Relaxed structures from a DFT study of La on Ta's site in Ta (Im-3m)

They can include metastable forms and reference structures, such as a clean host or a free molecule. Learned potentials proposed many of the starting structures, and made any amorphous part.

A periodic cell (LaTa215), relaxed in r2SCAN:
216
Lattice="-9.9163 9.9163 9.9163 9.9163 -9.9163 9.9163 9.9163 9.9163 -9.9163" pbc="T T T"
Ta 8.213 8.213 -8.213
Ta 6.597 6.597 -6.597
Ta 9.916 6.606 -6.606
Ta 6.606 9.916 -6.606
Ta 4.958 4.958 -4.958
Ta 8.266 4.956 -4.956
Ta 11.566 4.956 -4.956
Ta 4.956 8.266 -4.956
Ta 4.956 11.566 -4.956
Ta 8.259 8.259 -4.945
Ta 3.319 3.319 -3.319
Ta 6.615 3.304 -3.304
Ta 9.916 3.303 -3.303
Ta 13.217 3.304 -3.304
Ta 3.304 6.615 -3.304
Ta 6.612 6.612 -3.301
Ta 9.916 6.609 -3.3
Ta 3.303 9.916 -3.303
Ta 6.609 9.916 -3.3
Ta 3.304 13.217 -3.304
Ta 1.704 1.704 -1.704
Ta 4.971 1.658 -1.658
Ta 8.264 1.651 -1.651
Ta 11.568 1.651 -1.651
Ta 14.861 1.658 -1.658
Ta 1.658 4.971 -1.658
Ta 4.961 4.961 -1.65
Ta 8.265 4.958 -1.651
Ta 11.567 4.958 -1.651
Ta 1.651 8.264 -1.651
Ta 4.958 8.265 -1.651
Ta 8.265 8.265 -1.652
Ta 1.651 11.568 -1.651
Ta 4.958 11.567 -1.651
Ta 1.658 14.861 -1.658
La 0 0 0
Ta 3.351 0 0
Ta 6.616 0 0
Ta 9.916 0 0
Ta 13.217 0 0
Ta 16.482 0 0
Ta 3.31 3.31 0
Ta 6.617 3.308 0
Ta 9.916 3.307 0
Ta 13.216 3.308 0
Ta 0 3.351 0
Ta 0 6.616 0
Ta 3.308 6.617 0
Ta 6.614 6.614 0
Ta 9.916 6.609 0
Ta 0 9.916 0
Ta 3.307 9.916 0
Ta 6.609 9.916 0
Ta 0 13.217 0
Ta 3.308 13.216 0
Ta 0 16.482 0
Ta 1.704 -1.704 1.704
Ta 4.971 -1.658 1.658
Ta 8.264 -1.651 1.651
Ta 11.568 -1.651 1.651
Ta 14.861 -1.658 1.658
Ta -1.704 1.704 1.704
Ta 1.704 1.704 1.704
Ta 4.971 1.658 1.658
Ta 8.264 1.651 1.651
Ta 11.568 1.651 1.651
Ta 14.861 1.658 1.658
Ta -1.658 4.971 1.658
Ta 1.658 4.971 1.658
Ta 4.961 4.961 1.65
Ta 8.265 4.958 1.651
Ta 11.567 4.958 1.651
Ta -1.651 8.264 1.651
Ta 1.651 8.264 1.651
Ta 4.958 8.265 1.651
Ta 8.265 8.265 1.652
Ta -1.651 11.568 1.651
Ta 1.651 11.568 1.651
Ta 4.958 11.567 1.651
Ta -1.658 14.861 1.658
Ta 1.658 14.861 1.658
Ta 3.319 -3.319 3.319
Ta 6.615 -3.304 3.304
Ta 9.916 -3.303 3.303
Ta 13.217 -3.304 3.304
Ta 3.31 0 3.31
Ta 6.617 0 3.308
Ta 9.916 0 3.307
Ta 13.216 0 3.308
Ta -3.319 3.319 3.319
Ta 0 3.31 3.31
Ta 3.319 3.319 3.319
Ta 6.615 3.304 3.304
Ta 9.916 3.303 3.303
Ta 13.217 3.304 3.304
Ta -3.304 6.615 3.304
Ta 0 6.617 3.308
Ta 3.304 6.615 3.304
Ta 6.612 6.612 3.301
Ta 9.916 6.609 3.3
Ta -3.303 9.916 3.303
Ta 0 9.916 3.307
Ta 3.303 9.916 3.303
Ta 6.609 9.916 3.3
Ta -3.304 13.217 3.304
Ta 0 13.216 3.308
Ta 3.304 13.217 3.304
Ta 0 0 3.351
Ta 8.259 8.259 4.945
Ta 4.958 -4.958 4.958
Ta 8.266 -4.956 4.956
Ta 11.566 -4.956 4.956
Ta 1.658 -1.658 4.971
Ta 4.961 -1.65 4.961
Ta 8.265 -1.651 4.958
Ta 11.567 -1.651 4.958
Ta -1.658 1.658 4.971
Ta 1.658 1.658 4.971
Ta 4.961 1.65 4.961
Ta 8.265 1.651 4.958
Ta 11.567 1.651 4.958
Ta -4.958 4.958 4.958
Ta -1.65 4.961 4.961
Ta 1.65 4.961 4.961
Ta 4.958 4.958 4.958
Ta 8.266 4.956 4.956
Ta 11.566 4.956 4.956
Ta -4.956 8.266 4.956
Ta -1.651 8.265 4.958
Ta 1.651 8.265 4.958
Ta 4.956 8.266 4.956
Ta -4.956 11.566 4.956
Ta -1.651 11.567 4.958
Ta 1.651 11.567 4.958
Ta 4.956 11.566 4.956
Ta 6.597 -6.597 6.597
Ta 9.916 -6.606 6.606
Ta 3.304 -3.304 6.615
Ta 6.612 -3.301 6.612
Ta 9.916 -3.3 6.609
Ta 0 0 6.616
Ta 3.308 0 6.617
Ta 6.614 0 6.614
Ta 9.916 0 6.609
Ta -3.304 3.304 6.615
Ta 0 3.308 6.617
Ta 3.304 3.304 6.615
Ta 6.612 3.301 6.612
Ta 9.916 3.3 6.609
Ta -6.597 6.597 6.597
Ta -3.301 6.612 6.612
Ta 0 6.614 6.614
Ta 3.301 6.612 6.612
Ta 6.597 6.597 6.597
Ta 9.916 6.606 6.606
Ta -6.606 9.916 6.606
Ta -3.3 9.916 6.609
Ta 0 9.916 6.609
Ta 3.3 9.916 6.609
Ta 6.606 9.916 6.606
Ta 8.213 -8.213 8.213
Ta -8.213 8.213 8.213
Ta 8.213 8.213 8.213
Ta 4.956 -4.956 8.266
Ta 8.259 -4.945 8.259
Ta 1.651 -1.651 8.264
Ta 4.958 -1.651 8.265
Ta 8.265 -1.652 8.265
Ta -1.651 1.651 8.264
Ta 1.651 1.651 8.264
Ta 4.958 1.651 8.265
Ta 8.265 1.652 8.265
Ta 8.259 4.945 8.259
Ta -4.956 4.956 8.266
Ta -1.651 4.958 8.265
Ta 1.651 4.958 8.265
Ta 4.956 4.956 8.266
Ta -4.945 8.259 8.259
Ta -1.652 8.265 8.265
Ta 1.652 8.265 8.265
Ta 4.945 8.259 8.259
Ta 6.606 -6.606 9.916
Ta 3.303 -3.303 9.916
Ta 6.609 -3.3 9.916
Ta 0 0 9.916
Ta 3.307 0 9.916
Ta 6.609 0 9.916
Ta -3.303 3.303 9.916
Ta 0 3.307 9.916
Ta 3.303 3.303 9.916
Ta 6.609 3.3 9.916
Ta -6.606 6.606 9.916
Ta -3.3 6.609 9.916
Ta 0 6.609 9.916
Ta 3.3 6.609 9.916
Ta 6.606 6.606 9.916
Ta 4.956 -4.956 11.566
Ta 1.651 -1.651 11.568
Ta 4.958 -1.651 11.567
Ta -1.651 1.651 11.568
Ta 1.651 1.651 11.568
Ta 4.958 1.651 11.567
Ta -4.956 4.956 11.566
Ta -1.651 4.958 11.567
Ta 1.651 4.958 11.567
Ta 4.956 4.956 11.566
Ta 3.304 -3.304 13.217
Ta 0 0 13.217
Ta 3.308 0 13.216
Ta -3.304 3.304 13.217
Ta 0 3.308 13.216
Ta 3.304 3.304 13.217
Ta 1.658 -1.658 14.861
Ta -1.658 1.658 14.861
Ta 1.658 1.658 14.861
Ta 0 0 16.482
